Relaxed crystal structures

PtO(SeO4) (I-4), relaxed in r2SCAN+rVV10:
{"group": "I-4", "cell": {"a": 6.314, "c": 3.964}, "sites": [["Pt", "2a", 0, 0, 0], ["Se", "2c", 0, 0.5, 0.25], ["O", "2b", 0, 0, 0.5], ["O", "8g", 0.0923, 0.3066, 0.9993]]}

PtO(SeO4) (C2/c), relaxed in r2SCAN+rVV10:
{"group": "C2/c", "cell": {"a": 4.925, "b": 9.26, "c": 7.124, "beta": 107.02}, "sites": [["Pt", "4b", 0, 0.5, 0], ["Se", "4e", 0, 0.2153, 0.25], ["O", "4e", 0, 0.5955, 0.25], ["O", "8f", 0.1393, 0.11, 0.4508], ["O", "8f", 0.1992, 0.3284, 0.1565]]}

PtO(SeO4) (I-4), relaxed in r2SCAN+rVV10:
{"group": "I-4", "cell": {"a": 9.198, "c": 7.986}, "sites": [["Pt", "8g", 0.1592, -0.0541, 0.1284], ["Se", "8g", 0.3944, 0.1921, -0.004], ["O", "8g", 0.1354, -0.0451, -0.1208], ["O", "8g", 0.3522, 0.05, 0.1242], ["O", "8g", 0.25, 0.2553, -0.1167], ["O", "8g", 0.4415, 0.3339, 0.1203], ["O", "8g", 0.5262, 0.158, -0.1257]]}

PtO(SeO4) (P212121), relaxed in r2SCAN+rVV10:
{"group": "P2_12_12_1", "cell": {"a": 8.468, "b": 9.147, "c": 4.871}, "sites": [["Pt", "4a", 0.8408, 0.1038, 0.1041], ["Se", "4a", 0.5209, 0.2085, 0.4053], ["O", "4a", 0.8404, 0.9837, 0.4286], ["O", "4a", 1.0303, 0.2071, 0.2958], ["O", "4a", 0.8632, 0.2504, 0.7767], ["O", "4a", 0.6929, 0.2552, 0.2556], ["O", "4a", 1.005, -0.0272, 0.9403]]}

PtO(SeO4) (P3), relaxed in r2SCAN+rVV10:
{"group": "P3", "cell": {"a": 5.466, "c": 21.513}, "sites": [["Pt", "1a", 0, 0, 0.0007], ["Pt", "1b", "1/3", "2/3", 0.001], ["Pt", "1c", "2/3", "1/3", 0], ["O", "3d", 0.3354, 0.003, 0.0429], ["O", "3d", 0.6659, -0.0024, 0.9581], ["Pt", "1a", 0, 0, 0.2082], ["Se", "1c", "2/3", "1/3", 0.2132], ["Se", "1b", "1/3", "2/3", 0.2027], ["O", "3d", 0.3601, 0.1192, 0.2559], ["O", "3d", 0.6406, 0.8828, 0.1603], ["Pt", "1a", 0, 0, 0.4148], ["Se", "1c", "2/3", "1/3", 0.42], ["Se", "1b", "1/3", "2/3", 0.4097], ["O", "3d", 0.3598, 0.1214, 0.4627], ["O", "3d", 0.6402, 0.8787, 0.367], ["Pt", "1a", 0, 0, 0.6231], ["Se", "1c", "2/3", "1/3", 0.6303], ["Se", "1b", "1/3", "2/3", 0.6166], ["O", "3d", 0.3569, 0.1244, 0.6723], ["O", "3d", 0.6416, 0.8764, 0.5745], ["O", "1a", 0, 0, 0.7873], ["O", "1a", 0, 0, 0.8434], ["O", "1b", "1/3", "2/3", 0.7774], ["O", "1b", "1/3", "2/3", 0.8335], ["O", "1c", "2/3", "1/3", 0.7935], ["O", "1c", "2/3", "1/3", 0.8496]]}

PtO(SeO4) (P21/c), relaxed in r2SCAN+rVV10:
{"group": "P2_1/n", "cell": {"a": 4.97, "b": 8.039, "c": 8.808, "beta": 90.2}, "sites": [["Pt", "4e", -0.0644, -0.1682, 0.0636], ["Se", "4e", 0.0748, 0.1212, 0.283], ["O", "4e", 0.2385, -0.0159, 0.0442], ["O", "4e", -0.0895, -0.0643, 0.2681], ["O", "4e", 0.0126, 0.2624, 0.1439], ["O", "4e", -0.0799, 0.1989, 0.4343], ["O", "4e", 0.397, 0.1191, 0.337]]}

PtO(SeO4) (P-1), relaxed in r2SCAN+rVV10:
{"group": "P-1", "cell": {"a": 4.945, "b": 4.965, "c": 7.84, "alpha": 112.3, "beta": 110.75, "gamma": 78.29}, "sites": [["Pt", "2i", 0.0828, 0.0059, 0.2032], ["Se", "2i", 0.7129, 0.6328, 0.3157], ["O", "2i", 0.1346, 0.2214, 0.0568], ["O", "2i", 0.7266, 0.2657, 0.2382], ["O", "2i", 0.432, 0.7339, 0.1516], ["O", "2i", 0.3455, 0.2587, 0.4719], ["O", "2i", 0.0223, 0.7467, 0.3428]]}

PtO(SO4) (P21/c), relaxed in r2SCAN+rVV10:
{"group": "P2_1/n", "cell": {"a": 5.005, "b": 7.814, "c": 8.588, "beta": 94.31}, "sites": [["Pt", "4e", -0.0497, -0.1698, 0.0577], ["S", "4e", 0.051, 0.1235, 0.3001], ["O", "4e", 0.2512, -0.0236, 0.0285], ["O", "4e", -0.0588, -0.0532, 0.2675], ["O", "4e", 0.0113, 0.2473, 0.1659], ["O", "4e", -0.0957, 0.1902, 0.4292], ["O", "4e", 0.338, 0.111, 0.3549]]}

PtO(SO4) (P-1), relaxed in r2SCAN+rVV10:
{"group": "P-1", "cell": {"a": 4.855, "b": 4.805, "c": 7.691, "alpha": 112.06, "beta": 111.48, "gamma": 77.89}, "sites": [["Pt", "2i", 0.0826, 0.0095, 0.2083], ["S", "2i", 0.7083, 0.6326, 0.317], ["O", "2i", 0.1427, 0.2215, 0.0563], ["O", "2i", 0.724, 0.2943, 0.2397], ["O", "2i", 0.4486, 0.7318, 0.169], ["O", "2i", 0.3451, 0.2671, 0.4907], ["O", "2i", -0.0138, 0.7397, 0.3402]]}

PtO(SeO4) (P21/c), relaxed in r2SCAN+rVV10:
{"group": "P2_1/n", "cell": {"a": 11.938, "b": 4.809, "c": 5.264, "beta": 103.41}, "sites": [["Pt", "4e", 0.1491, 0.2621, 0.3012], ["Se", "4e", 0.1293, 0.6795, 0.8012], ["O", "4e", -0.0126, 0.1003, 0.2463], ["O", "4e", 0.088, 0.3928, -0.0664], ["O", "4e", 0.1024, 0.5965, 0.4723], ["O", "4e", 0.3092, 0.3905, 0.3622], ["O", "4e", 0.2162, 0.1146, 0.6452]]}

PtO(SeO4) (P-1), relaxed in r2SCAN+rVV10:
{"group": "P-1", "cell": {"a": 5.452, "b": 7.364, "c": 9.616, "alpha": 83.96, "beta": 79.06, "gamma": 73.57}, "sites": [["Pt", "2i", 0.0174, 0.2503, 0.3292], ["Pt", "2i", 0.3904, 0.5378, 0.3603], ["Se", "2i", 0.1128, 0.3126, 0.7977], ["Se", "2i", 0.4045, 0.7876, 0.8739], ["O", "2i", 0.0188, 0.5466, 0.8272], ["O", "2i", 0.0997, 0.739, 0.2888], ["O", "2i", 0.1006, 0.0286, 0.4694], ["O", "2i", 0.1226, 0.1952, 0.9472], ["O", "2i", 0.1847, 0.3676, 0.4399], ["O", "2i", 0.1869, 0.8849, 0.7609], ["O", "2i", 0.3275, 0.6461, 0.5521], ["O", "2i", 0.3469, 0.1171, 0.2065], ["O", "2i", 0.4019, 0.2648, 0.6933], ["O", "2i", 0.4882, 0.4496, 0.1628]]}
